Relaxed structures from a DFT study of these cases:
- a 2-atom Al cluster on TiN(111), with a full layer of NH in the places of the next N
- a single Al adatom on TiN(111), with a full layer of NH in the places of the next N
- a 3-atom Al cluster on TiN(111), with a full layer of NH in the places of the next N
- a 4-atom Al cluster on TiN(111), with a full layer of NH in the places of the next N
- a 5-atom Al cluster on TiN(111), with a full layer of NH in the places of the next N
- a 6-atom Al cluster on TiN(111), with a full layer of NH in the places of the next N

They can include metastable forms and reference structures, such as a clean host or a free molecule. Learned potentials proposed many of the starting structures, and made any amorphous part.

A slab (Al5H12N48O12Ti48), relaxed in PBEsol with the first 48 atoms held:
125
Lattice="10.3475 0 0 -5.1737 8.9612 0 0 0 28.9" pbc="T T F"
O 1.725 0 2
O 6.898 0 2
O -0.862 1.494 2
O 4.311 1.494 2
O 1.725 2.987 2
O 6.898 2.987 2
O -0.862 4.481 2
O 4.311 4.481 2
O -3.449 5.974 2
O 1.725 5.974 2
O -0.862 7.468 2
O 4.311 7.468 2
Ti 3.449 0 2.95
Ti 8.623 0 2.95
Ti 0.862 1.494 2.95
Ti 6.036 1.494 2.95
Ti -1.725 2.987 2.95
Ti 3.449 2.987 2.95
Ti 0.862 4.481 2.95
Ti 6.036 4.481 2.95
Ti -1.725 5.974 2.95
Ti 3.449 5.974 2.95
Ti -4.312 7.468 2.95
Ti 0.862 7.468 2.95
N 0 0 4.17
N 5.174 0 4.17
N 2.587 1.494 4.17
N 7.761 1.494 4.17
N 0 2.987 4.17
N 5.174 2.987 4.17
N -2.587 4.481 4.17
N 2.587 4.481 4.17
N 0 5.974 4.17
N 5.174 5.974 4.17
N -2.587 7.468 4.17
N 2.587 7.468 4.17
Ti 1.725 0 5.389
Ti 6.898 0 5.389
Ti -0.862 1.494 5.389
Ti 4.311 1.494 5.389
Ti 1.725 2.987 5.389
Ti 6.898 2.987 5.389
Ti -0.862 4.481 5.389
Ti 4.311 4.481 5.389
Ti -3.449 5.974 5.389
Ti 1.725 5.974 5.389
Ti -0.862 7.468 5.389
Ti 4.311 7.468 5.389
N 8.619 0.001 6.611
N 0.866 1.488 6.608
N 6.037 1.495 6.61
N -1.727 2.992 6.607
N 3.452 2.982 6.608
N 0.862 4.481 6.606
N 6.037 4.484 6.611
N -1.724 5.976 6.61
N 3.446 5.978 6.607
N 0.86 7.469 6.61
N 6.034 7.467 6.61
N -1.721 8.955 6.608
Ti 5.182 0.002 7.838
Ti 10.338 0.004 7.832
Ti 2.596 1.477 7.834
Ti 7.765 1.5 7.846
Ti 0.004 2.975 7.828
Ti 5.174 2.998 7.832
Ti -2.581 4.5 7.842
Ti 2.595 4.471 7.829
Ti 0.001 5.973 7.835
Ti 5.166 5.973 7.846
Ti -2.593 7.461 7.837
Ti 2.567 7.473 7.842
N 1.73 0 9.024
N -0.858 1.492 9.03
N 4.309 1.49 9.025
N 1.726 2.985 9.02
N 6.893 2.986 9.026
N -0.856 4.478 9.013
N 4.311 4.476 9.03
N 1.724 5.968 9.013
N -0.862 7.467 9.033
N 4.316 7.471 9.026
N 6.904 0.002 9.053
N 6.894 5.971 9.053
Ti -1.725 2.999 10.12
Ti 0.839 4.52 10.141
Ti 3.439 5.98 10.12
Ti 0.883 1.466 10.178
Ti 6.003 1.479 10.163
Ti 3.463 2.955 10.179
Ti 6.048 4.428 10.195
Ti -1.68 5.964 10.24
Ti 0.849 7.424 10.24
Ti -4.281 7.489 10.163
Ti -1.716 8.945 10.158
Ti 3.488 8.924 10.195
N 0.025 5.931 11.379
N 5.283 0.012 11.506
N -0.021 0.084 11.492
N 2.551 1.554 11.466
N 5.112 3.047 11.492
N 7.731 4.508 11.466
N -2.651 7.379 11.506
N 2.577 7.507 11.466
N 7.813 1.51 11.578
N 0.02 2.972 11.582
N 2.591 4.456 11.582
N 5.134 5.938 11.578
H 7.311 2.222 12.137
H -0.346 3.819 12.058
H 2.039 5.196 12.058
H 4.767 6.728 12.137
H 2.887 0.957 12.239
H 5.262 2.321 12.215
H -4.64 8.552 12.215
H 8.023 3.974 12.3
H 2.894 6.986 12.301
H -2.285 7.89 12.324
H -0.518 8.925 12.323
H -0.045 6.051 12.4
Al -0.794 1.445 12.623
Al 1.777 2.896 12.615
Al 4.32 4.398 12.624
Al 6.897 5.896 12.563
Al 1.793 8.923 12.564

A slab (Al5H12N48O12Ti48), relaxed in RPBE with the first 48 atoms held:
125
Lattice="10.3475 0 0 -5.1737 8.9612 0 0 0 28.9" pbc="T T F"
O 1.725 0 2
O 6.898 0 2
O -0.862 1.494 2
O 4.311 1.494 2
O 1.725 2.987 2
O 6.898 2.987 2
O -0.862 4.481 2
O 4.311 4.481 2
O -3.449 5.974 2
O 1.725 5.974 2
O -0.862 7.468 2
O 4.311 7.468 2
Ti 3.449 0 2.95
Ti 8.623 0 2.95
Ti 0.862 1.494 2.95
Ti 6.036 1.494 2.95
Ti -1.725 2.987 2.95
Ti 3.449 2.987 2.95
Ti 0.862 4.481 2.95
Ti 6.036 4.481 2.95
Ti -1.725 5.974 2.95
Ti 3.449 5.974 2.95
Ti -4.312 7.468 2.95
Ti 0.862 7.468 2.95
N 0 0 4.17
N 5.174 0 4.17
N 2.587 1.494 4.17
N 7.761 1.494 4.17
N 0 2.987 4.17
N 5.174 2.987 4.17
N -2.587 4.481 4.17
N 2.587 4.481 4.17
N 0 5.974 4.17
N 5.174 5.974 4.17
N -2.587 7.468 4.17
N 2.587 7.468 4.17
Ti 1.725 0 5.389
Ti 6.898 0 5.389
Ti -0.862 1.494 5.389
Ti 4.311 1.494 5.389
Ti 1.725 2.987 5.389
Ti 6.898 2.987 5.389
Ti -0.862 4.481 5.389
Ti 4.311 4.481 5.389
Ti -3.449 5.974 5.389
Ti 1.725 5.974 5.389
Ti -0.862 7.468 5.389
Ti 4.311 7.468 5.389
N 8.615 0.007 6.645
N 0.854 1.491 6.645
N 6.027 1.494 6.645
N -1.724 2.988 6.646
N 3.444 2.982 6.647
N 0.866 4.479 6.649
N 6.045 4.476 6.65
N -4.307 7.469 6.648
N 0.861 7.473 6.648
N -1.73 8.957 6.646
N -1.713 5.974 6.65
N 3.454 5.979 6.651
Ti 5.155 0.005 7.909
Ti 2.563 1.476 7.898
Ti 7.735 1.514 7.895
Ti 0 2.985 7.9
Ti 5.158 2.992 7.899
Ti -2.558 4.492 7.913
Ti 2.599 4.481 7.908
Ti 0.033 5.978 7.917
Ti 5.202 5.963 7.906
Ti -2.576 7.45 7.908
Ti 2.575 7.479 7.9
Ti 5.154 8.954 7.896
N 6.889 0.007 9.131
N 4.305 1.485 9.125
N 9.474 1.498 9.127
N 1.727 2.99 9.13
N 6.892 2.999 9.131
N -0.855 4.488 9.133
N 4.319 4.475 9.13
N 1.725 5.98 9.142
N -0.859 7.462 9.139
N 4.312 7.459 9.118
N -3.451 8.957 9.123
N -3.425 5.972 9.151
Ti 3.45 5.998 10.233
Ti 3.465 0.028 10.343
Ti 8.64 0.036 10.331
Ti 6.06 1.456 10.349
Ti 3.464 2.923 10.31
Ti -1.704 2.956 10.338
Ti 6.066 4.437 10.298
Ti 0.808 4.462 10.325
Ti -1.696 5.979 10.346
Ti -4.296 7.531 10.308
Ti 0.869 1.501 10.379
Ti 0.837 7.511 10.376
N 5.161 0.021 11.51
N 2.581 1.491 11.499
N 7.756 1.501 11.501
N 0.001 2.989 11.503
N 5.154 8.942 11.487
N 2.573 7.388 11.62
N 5.115 3.087 11.665
N 2.614 4.472 11.731
N 7.706 4.57 11.678
N 0.146 5.963 11.706
N 5.147 5.959 11.674
N -2.657 7.377 11.693
H 2.101 3.69 12.17
H 4.695 6.752 12.159
H 5.53 2.438 12.345
H 2.933 8.035 12.334
H 7.992 3.858 12.359
H -0.588 5.91 12.422
H -2.346 8.08 12.373
H 0.066 0.072 12.502
H 2.644 1.497 12.52
H 7.819 1.455 12.52
H -0.045 2.975 12.524
H 0.012 8.955 12.531
Al 4.311 4.467 12.748
Al 1.816 6.002 12.73
Al 6.866 5.962 12.715
Al 5.105 6.021 14.798
Al 2.766 5.089 15.116

A slab (Al5H12N48O12Ti48), relaxed in PBEsol with the first 48 atoms held:
125
Lattice="10.3475 0 0 -5.1737 8.9612 0 0 0 28.9" pbc="T T F"
O 1.725 0 2
O 6.898 0 2
O -0.862 1.494 2
O 4.311 1.494 2
O 1.725 2.987 2
O 6.898 2.987 2
O -0.862 4.481 2
O 4.311 4.481 2
O -3.449 5.974 2
O 1.725 5.974 2
O -0.862 7.468 2
O 4.311 7.468 2
Ti 3.449 0 2.95
Ti 8.623 0 2.95
Ti 0.862 1.494 2.95
Ti 6.036 1.494 2.95
Ti -1.725 2.987 2.95
Ti 3.449 2.987 2.95
Ti 0.862 4.481 2.95
Ti 6.036 4.481 2.95
Ti -1.725 5.974 2.95
Ti 3.449 5.974 2.95
Ti -4.312 7.468 2.95
Ti 0.862 7.468 2.95
N 0 0 4.17
N 5.174 0 4.17
N 2.587 1.494 4.17
N 7.761 1.494 4.17
N 0 2.987 4.17
N 5.174 2.987 4.17
N -2.587 4.481 4.17
N 2.587 4.481 4.17
N 0 5.974 4.17
N 5.174 5.974 4.17
N -2.587 7.468 4.17
N 2.587 7.468 4.17
Ti 1.725 0 5.389
Ti 6.898 0 5.389
Ti -0.862 1.494 5.389
Ti 4.311 1.494 5.389
Ti 1.725 2.987 5.389
Ti 6.898 2.987 5.389
Ti -0.862 4.481 5.389
Ti 4.311 4.481 5.389
Ti -3.449 5.974 5.389
Ti 1.725 5.974 5.389
Ti -0.862 7.468 5.389
Ti 4.311 7.468 5.389
N 8.616 0.008 6.602
N 0.855 1.492 6.603
N 6.028 1.493 6.602
N -1.724 2.987 6.603
N 3.445 2.981 6.602
N 0.865 4.479 6.605
N 6.046 4.475 6.605
N -1.714 5.975 6.606
N 3.453 5.979 6.605
N -4.306 7.471 6.604
N 0.86 7.473 6.604
N -1.73 8.957 6.602
Ti 5.156 0.004 7.837
Ti 2.565 1.477 7.826
Ti 7.737 1.512 7.827
Ti -0.002 2.985 7.829
Ti 5.161 2.988 7.825
Ti -2.56 4.49 7.838
Ti 2.597 4.48 7.83
Ti 0.028 5.978 7.841
Ti 5.2 5.965 7.827
Ti -2.576 7.453 7.835
Ti 2.576 7.48 7.825
Ti 5.156 8.957 7.826
N 6.889 0.009 9.028
N 4.306 1.482 9.022
N 9.474 1.498 9.029
N 1.724 2.985 9.023
N 6.894 2.997 9.027
N -0.857 4.486 9.028
N 4.318 4.472 9.018
N -3.424 5.973 9.043
N 1.722 5.981 9.033
N -0.859 7.465 9.035
N 4.309 7.464 9.009
N -3.45 8.959 9.022
Ti 3.453 5.995 10.093
Ti 3.462 0.027 10.215
Ti 8.637 0.034 10.205
Ti 0.865 1.497 10.249
Ti 6.056 1.462 10.219
Ti 3.459 2.922 10.169
Ti -1.703 2.959 10.211
Ti 6.062 4.442 10.157
Ti 0.812 4.458 10.183
Ti -1.687 5.979 10.209
Ti -4.306 7.528 10.167
Ti 0.838 7.517 10.234
N 2.581 1.496 11.345
N 7.754 1.505 11.347
N 0.007 2.994 11.349
N 5.153 8.933 11.335
N 5.161 0.021 11.353
N 2.579 7.385 11.442
N 5.114 3.089 11.485
N 2.615 4.475 11.527
N 7.704 4.571 11.5
N 0.145 5.963 11.523
N 5.148 5.957 11.478
N -2.657 7.378 11.509
H 2.102 3.685 11.975
H 4.691 6.741 11.999
H 5.525 2.443 12.18
H 7.976 3.854 12.192
H 2.963 8.002 12.18
H -2.359 8.083 12.204
H -0.58 5.903 12.255
H 0.074 0.05 12.355
H 7.824 1.444 12.368
H 2.655 1.514 12.369
H -0.034 2.987 12.374
H 0.021 8.945 12.377
Al 4.305 4.469 12.534
Al 1.817 5.995 12.516
Al 6.862 5.965 12.505
Al 5.071 6.057 14.518
Al 2.786 5.101 14.849

A slab (Al6H12N48O12Ti48), relaxed in r2SCAN+rVV10 with the first 48 atoms held:
126
Lattice="10.3475 0 0 -5.1737 8.9612 0 0 0 28.9" pbc="T T F"
O 1.725 0 2
O 6.898 0 2
O -0.862 1.494 2
O 4.311 1.494 2
O 1.725 2.987 2
O 6.898 2.987 2
O -0.862 4.481 2
O 4.311 4.481 2
O -3.449 5.974 2
O 1.725 5.974 2
O -0.862 7.468 2
O 4.311 7.468 2
Ti 3.449 0 2.95
Ti 8.623 0 2.95
Ti 0.862 1.494 2.95
Ti 6.036 1.494 2.95
Ti -1.725 2.987 2.95
Ti 3.449 2.987 2.95
Ti 0.862 4.481 2.95
Ti 6.036 4.481 2.95
Ti -1.725 5.974 2.95
Ti 3.449 5.974 2.95
Ti -4.312 7.468 2.95
Ti 0.862 7.468 2.95
N 0 0 4.17
N 5.174 0 4.17
N 2.587 1.494 4.17
N 7.761 1.494 4.17
N 0 2.987 4.17
N 5.174 2.987 4.17
N -2.587 4.481 4.17
N 2.587 4.481 4.17
N 0 5.974 4.17
N 5.174 5.974 4.17
N -2.587 7.468 4.17
N 2.587 7.468 4.17
Ti 1.725 0 5.389
Ti 6.898 0 5.389
Ti -0.862 1.494 5.389
Ti 4.311 1.494 5.389
Ti 1.725 2.987 5.389
Ti 6.898 2.987 5.389
Ti -0.862 4.481 5.389
Ti 4.311 4.481 5.389
Ti -3.449 5.974 5.389
Ti 1.725 5.974 5.389
Ti -0.862 7.468 5.389
Ti 4.311 7.468 5.389
N 0.858 1.488 6.62
N 6.033 1.497 6.621
N 3.447 2.989 6.622
N 8.621 2.986 6.622
N 0.864 4.477 6.625
N 6.037 4.485 6.623
N -1.718 5.973 6.623
N 3.448 5.975 6.627
N -4.31 7.464 6.622
N 0.863 7.465 6.626
N -1.721 8.959 6.617
N 3.445 8.96 6.625
Ti 5.181 0.001 7.862
Ti 2.579 1.484 7.851
Ti 7.746 1.495 7.858
Ti -0.002 2.98 7.864
Ti 5.174 3.002 7.857
Ti -2.58 4.487 7.864
Ti 2.586 4.484 7.869
Ti 0.006 5.961 7.865
Ti 5.171 5.972 7.875
Ti -2.578 7.465 7.85
Ti 2.582 7.467 7.878
Ti 5.173 8.945 7.855
N 4.312 1.496 9.04
N -3.435 8.952 9.046
N 6.888 0.009 9.078
N -0.855 1.483 9.051
N 1.72 2.998 9.059
N 6.896 2.999 9.058
N -0.864 4.482 9.064
N 4.31 4.482 9.064
N 1.721 5.971 9.079
N 6.893 5.977 9.064
N -0.862 7.453 9.051
N 4.318 7.476 9.079
Ti 3.467 0.013 10.192
Ti 8.635 0.061 10.219
Ti 0.897 1.494 10.2
Ti 6.018 1.51 10.246
Ti 3.453 2.979 10.185
Ti 8.622 2.986 10.187
Ti 0.835 4.506 10.25
Ti 6.024 4.467 10.212
Ti -1.743 5.994 10.239
Ti 3.466 5.99 10.18
Ti -4.271 7.522 10.232
Ti 0.826 7.47 10.211
N 2.67 1.471 11.507
N 7.715 1.452 11.518
N 0.078 2.922 11.525
N -2.511 4.413 11.549
N -2.618 7.456 11.534
N 5.114 8.911 11.509
N 0.118 8.951 11.531
N 5.075 3.054 11.609
N -0.096 5.936 11.573
N 5.214 6.03 11.65
N 2.504 4.344 11.684
N 2.637 7.45 11.678
H -0.613 2.486 12.135
H 2.155 0.967 12.227
H 7.124 4.052 12.186
H 5 5.179 12.183
H 0.215 6.649 12.243
H -2.012 7.963 12.183
H 4.638 0.172 12.293
H 0.225 0.586 12.255
H 7.98 2.036 12.312
H 5.737 2.622 12.262
H 2.961 5.062 12.253
H 2.148 6.768 12.261
Al 6.936 0.052 12.646
Al 4.372 7.571 12.676
Al 3.47 2.772 12.758
Al -1.292 5.106 12.913
Al 1.033 3.791 12.968
Al -3.567 6.558 12.957

A slab (Al6H12N48O12Ti48), relaxed in r2SCAN+rVV10 with the first 48 atoms held:
126
Lattice="10.3475 0 0 -5.1737 8.9612 0 0 0 28.9" pbc="T T F"
O 1.725 0 2
O 6.898 0 2
O -0.862 1.494 2
O 4.311 1.494 2
O 1.725 2.987 2
O 6.898 2.987 2
O -0.862 4.481 2
O 4.311 4.481 2
O -3.449 5.974 2
O 1.725 5.974 2
O -0.862 7.468 2
O 4.311 7.468 2
Ti 3.449 0 2.95
Ti 8.623 0 2.95
Ti 0.862 1.494 2.95
Ti 6.036 1.494 2.95
Ti -1.725 2.987 2.95
Ti 3.449 2.987 2.95
Ti 0.862 4.481 2.95
Ti 6.036 4.481 2.95
Ti -1.725 5.974 2.95
Ti 3.449 5.974 2.95
Ti -4.312 7.468 2.95
Ti 0.862 7.468 2.95
N 0 0 4.17
N 5.174 0 4.17
N 2.587 1.494 4.17
N 7.761 1.494 4.17
N 0 2.987 4.17
N 5.174 2.987 4.17
N -2.587 4.481 4.17
N 2.587 4.481 4.17
N 0 5.974 4.17
N 5.174 5.974 4.17
N -2.587 7.468 4.17
N 2.587 7.468 4.17
Ti 1.725 0 5.389
Ti 6.898 0 5.389
Ti -0.862 1.494 5.389
Ti 4.311 1.494 5.389
Ti 1.725 2.987 5.389
Ti 6.898 2.987 5.389
Ti -0.862 4.481 5.389
Ti 4.311 4.481 5.389
Ti -3.449 5.974 5.389
Ti 1.725 5.974 5.389
Ti -0.862 7.468 5.389
Ti 4.311 7.468 5.389
N 0.859 1.497 6.621
N 6.032 1.488 6.62
N 3.447 2.986 6.622
N 8.62 2.989 6.621
N 0.864 4.484 6.623
N 6.038 4.477 6.624
N -1.726 5.975 6.627
N 3.455 5.973 6.623
N -4.311 7.465 6.626
N 0.864 7.464 6.622
N -1.729 8.96 6.626
N 3.452 8.959 6.617
Ti 2.595 7.466 7.849
Ti 0.008 0.001 7.864
Ti 2.571 1.494 7.859
Ti 7.753 1.484 7.852
Ti 0 3.002 7.856
Ti 5.171 2.979 7.864
Ti -2.588 4.483 7.871
Ti 2.593 4.488 7.863
Ti -0.002 5.972 7.876
Ti 5.18 5.96 7.866
Ti -2.592 7.465 7.878
Ti -0.001 8.944 7.856
N -0.863 1.496 9.041
N 1.739 8.952 9.046
N 1.714 0.008 9.079
N 4.319 1.483 9.051
N 1.722 2.999 9.059
N 6.894 2.997 9.06
N -0.864 4.482 9.065
N 4.309 4.481 9.065
N 1.719 5.976 9.065
N 6.895 5.971 9.081
N -0.855 7.475 9.08
N 4.312 7.453 9.053
Ti 8.639 0.013 10.191
Ti 3.46 0.062 10.219
Ti 0.842 1.511 10.248
Ti 6.071 1.494 10.201
Ti 3.448 2.984 10.189
Ti 8.627 2.978 10.188
Ti 0.85 4.467 10.213
Ti 6.008 4.504 10.25
Ti -1.708 5.991 10.182
Ti 3.429 5.992 10.24
Ti 0.904 7.52 10.233
Ti 6.001 7.47 10.212
N 2.54 1.452 11.519
N 7.842 1.471 11.508
N 5.251 2.921 11.525
N 2.664 4.412 11.547
N 2.558 7.455 11.537
N -0.059 8.91 11.51
N -5.057 8.951 11.533
N -0.097 3.051 11.607
N 5.077 5.933 11.574
N 7.676 4.343 11.686
N 0.037 6.032 11.65
N -2.539 7.448 11.679
H 4.557 2.49 12.136
H 7.339 0.959 12.232
H 1.946 4.063 12.185
H -0.169 5.182 12.189
H 5.391 6.646 12.243
H 3.182 7.952 12.176
H 9.813 0.177 12.297
H 5.402 0.586 12.255
H 2.803 2.038 12.311
H 0.563 2.633 12.271
H -2.212 5.06 12.254
H -3.026 6.766 12.264
Al 1.763 0.053 12.646
Al -0.804 7.572 12.672
Al 8.643 2.771 12.763
Al 3.874 5.11 12.912
Al 6.203 3.797 12.965
Al 1.604 6.576 12.971

A slab (Al6H12N48O12Ti48, net moment 0.8 μB), relaxed in r2SCAN+rVV10 with the first 48 atoms held:
126
Lattice="10.3475 0 0 -5.1737 8.9612 0 0 0 28.9" pbc="T T F"
O 1.725 0 2
O 6.898 0 2
O -0.862 1.494 2
O 4.311 1.494 2
O 1.725 2.987 2
O 6.898 2.987 2
O -0.862 4.481 2
O 4.311 4.481 2
O -3.449 5.974 2
O 1.725 5.974 2
O -0.862 7.468 2
O 4.311 7.468 2
Ti 3.449 0 2.95
Ti 8.623 0 2.95
Ti 0.862 1.494 2.95
Ti 6.036 1.494 2.95
Ti -1.725 2.987 2.95
Ti 3.449 2.987 2.95
Ti 0.862 4.481 2.95
Ti 6.036 4.481 2.95
Ti -1.725 5.974 2.95
Ti 3.449 5.974 2.95
Ti -4.312 7.468 2.95
Ti 0.862 7.468 2.95
N 0 0 4.17
N 5.174 0 4.17
N 2.587 1.494 4.17
N 7.761 1.494 4.17
N 0 2.987 4.17
N 5.174 2.987 4.17
N -2.587 4.481 4.17
N 2.587 4.481 4.17
N 0 5.974 4.17
N 5.174 5.974 4.17
N -2.587 7.468 4.17
N 2.587 7.468 4.17
Ti 1.725 0 5.389
Ti 6.898 0 5.389
Ti -0.862 1.494 5.389
Ti 4.311 1.494 5.389
Ti 1.725 2.987 5.389
Ti 6.898 2.987 5.389
Ti -0.862 4.481 5.389
Ti 4.311 4.481 5.389
Ti -3.449 5.974 5.389
Ti 1.725 5.974 5.389
Ti -0.862 7.468 5.389
Ti 4.311 7.468 5.389
N 8.615 0.007 6.615
N 0.853 1.49 6.615
N 6.027 1.495 6.613
N -1.723 2.987 6.615
N 3.443 2.981 6.617
N 0.868 4.478 6.619
N 6.046 4.477 6.619
N -1.712 5.975 6.619
N 3.454 5.978 6.621
N -4.308 7.469 6.619
N 0.862 7.474 6.618
N -1.731 8.958 6.614
Ti 2.561 1.478 7.849
Ti 7.735 1.511 7.848
Ti 5.159 2.994 7.845
Ti 5.155 0.006 7.857
Ti 0.001 2.984 7.854
Ti -2.557 4.494 7.859
Ti 2.602 4.483 7.859
Ti 0.035 5.978 7.861
Ti 5.196 5.964 7.854
Ti -2.577 7.45 7.857
Ti 2.581 7.476 7.852
Ti 5.154 8.951 7.851
N 6.891 0.009 9.057
N 4.303 1.486 9.051
N 9.475 1.496 9.061
N 1.723 2.985 9.061
N 6.896 2.997 9.053
N -0.853 4.485 9.057
N 4.319 4.475 9.063
N -3.426 5.974 9.079
N 1.728 5.98 9.076
N -0.859 7.467 9.06
N 4.311 7.461 9.052
N -3.455 8.957 9.056
Ti 3.453 2.913 10.208
Ti 6.073 4.433 10.19
Ti 0.807 4.453 10.224
Ti -1.677 5.98 10.239
Ti 3.458 6 10.151
Ti -4.304 7.532 10.217
Ti 3.459 0.024 10.257
Ti 8.634 0.037 10.251
Ti 0.862 1.495 10.302
Ti 6.053 1.465 10.258
Ti -1.704 2.961 10.255
Ti 0.833 7.529 10.265
N 5.159 0.021 11.391
N 2.58 1.494 11.387
N 7.751 1.505 11.386
N 0.003 2.994 11.393
N 5.153 8.937 11.383
N 5.124 3.066 11.506
N -2.635 4.571 11.532
N -2.647 7.386 11.549
N 2.569 7.389 11.504
N 2.623 4.501 11.649
N 5.157 5.929 11.61
N 0.124 5.966 11.556
H 2.116 3.713 12.075
H 4.72 6.712 12.111
H 5.514 2.442 12.219
H 7.971 3.884 12.245
H 2.917 8.03 12.223
H -2.347 8.07 12.248
H -0.59 5.907 12.285
H 5.181 0.012 12.408
H 0.064 0.056 12.395
H 2.657 1.499 12.403
H 7.793 1.474 12.402
H -0.043 2.975 12.409
Al -3.441 5.978 12.547
Al 4.339 4.407 12.58
Al 1.748 6.037 12.551
Al 2.927 5.321 14.773
Al 5.659 5.396 14.765
Al 4.372 3.306 15.254

A slab (Al6H12N48O12Ti48), relaxed in r2SCAN+rVV10 with the first 48 atoms held:
126
Lattice="10.3475 0 0 -5.1737 8.9612 0 0 0 28.9" pbc="T T F"
O 1.725 0 2
O 6.898 0 2
O -0.862 1.494 2
O 4.311 1.494 2
O 1.725 2.987 2
O 6.898 2.987 2
O -0.862 4.481 2
O 4.311 4.481 2
O -3.449 5.974 2
O 1.725 5.974 2
O -0.862 7.468 2
O 4.311 7.468 2
Ti 3.449 0 2.95
Ti 8.623 0 2.95
Ti 0.862 1.494 2.95
Ti 6.036 1.494 2.95
Ti -1.725 2.987 2.95
Ti 3.449 2.987 2.95
Ti 0.862 4.481 2.95
Ti 6.036 4.481 2.95
Ti -1.725 5.974 2.95
Ti 3.449 5.974 2.95
Ti -4.312 7.468 2.95
Ti 0.862 7.468 2.95
N 0 0 4.17
N 5.174 0 4.17
N 2.587 1.494 4.17
N 7.761 1.494 4.17
N 0 2.987 4.17
N 5.174 2.987 4.17
N -2.587 4.481 4.17
N 2.587 4.481 4.17
N 0 5.974 4.17
N 5.174 5.974 4.17
N -2.587 7.468 4.17
N 2.587 7.468 4.17
Ti 1.725 0 5.389
Ti 6.898 0 5.389
Ti -0.862 1.494 5.389
Ti 4.311 1.494 5.389
Ti 1.725 2.987 5.389
Ti 6.898 2.987 5.389
Ti -0.862 4.481 5.389
Ti 4.311 4.481 5.389
Ti -3.449 5.974 5.389
Ti 1.725 5.974 5.389
Ti -0.862 7.468 5.389
Ti 4.311 7.468 5.389
N 3.442 0.001 6.615
N 8.623 0.004 6.611
N 0.86 1.492 6.611
N 6.032 1.499 6.616
N -1.721 2.986 6.611
N 3.444 2.989 6.619
N 0.868 4.482 6.616
N 6.038 4.476 6.62
N -1.721 5.968 6.615
N 3.452 5.978 6.62
N 0.866 7.474 6.615
N 6.034 7.462 6.616
Ti 5.158 0.014 7.846
Ti 2.576 1.501 7.85
Ti 7.757 1.499 7.843
Ti 0.007 2.989 7.843
Ti 0.02 5.981 7.845
Ti -2.591 7.447 7.845
Ti 5.172 8.955 7.844
Ti 5.156 2.984 7.859
Ti 2.593 4.498 7.86
Ti 7.76 4.467 7.851
Ti 5.185 5.961 7.859
Ti 2.599 7.474 7.851
N 6.9 0.008 9.042
N -0.857 4.476 9.041
N -0.862 7.469 9.028
N -3.456 8.959 9.041
N -0.862 1.494 9.059
N 4.293 1.503 9.08
N 1.723 2.995 9.055
N 6.892 2.982 9.056
N 4.312 4.481 9.062
N 1.741 5.986 9.08
N 6.899 5.955 9.079
N 4.319 7.465 9.055
Ti 3.419 3.018 10.237
Ti 6.025 4.44 10.238
Ti -1.681 5.973 10.206
Ti 3.491 5.985 10.238
Ti 0.842 7.506 10.206
Ti -1.749 8.926 10.206
Ti 8.634 0.021 10.253
Ti 0.837 1.493 10.253
Ti 6.095 1.491 10.26
Ti -1.712 2.965 10.253
Ti 0.829 4.433 10.259
Ti -4.337 7.52 10.26
N -0.001 0.009 11.38
N 5.128 0.04 11.436
N 7.769 1.49 11.38
N -0.008 2.982 11.38
N 0.056 5.995 11.434
N -2.597 7.409 11.434
N 2.658 1.482 11.499
N 5.115 2.898 11.538
N -2.613 4.549 11.501
N 2.538 4.576 11.537
N 5.281 5.968 11.537
N 2.541 7.411 11.502
H 1.973 1.397 12.254
H 5.49 3.467 12.299
H -2.194 3.998 12.255
H 2.843 3.966 12.298
H 4.602 6.006 12.3
H -0.555 6.077 12.271
H -2.221 7.894 12.272
H 2.811 8.048 12.256
H 0.194 8.432 12.27
H 10.342 -0.001 12.397
H 7.764 1.5 12.397
H 0.004 2.982 12.397
Al 4.304 1.439 12.5
Al -3.397 5.998 12.501
Al 1.68 6.006 12.5
Al -2.141 6.722 14.667
Al 0.396 6.727 14.652
Al -0.883 8.925 14.652
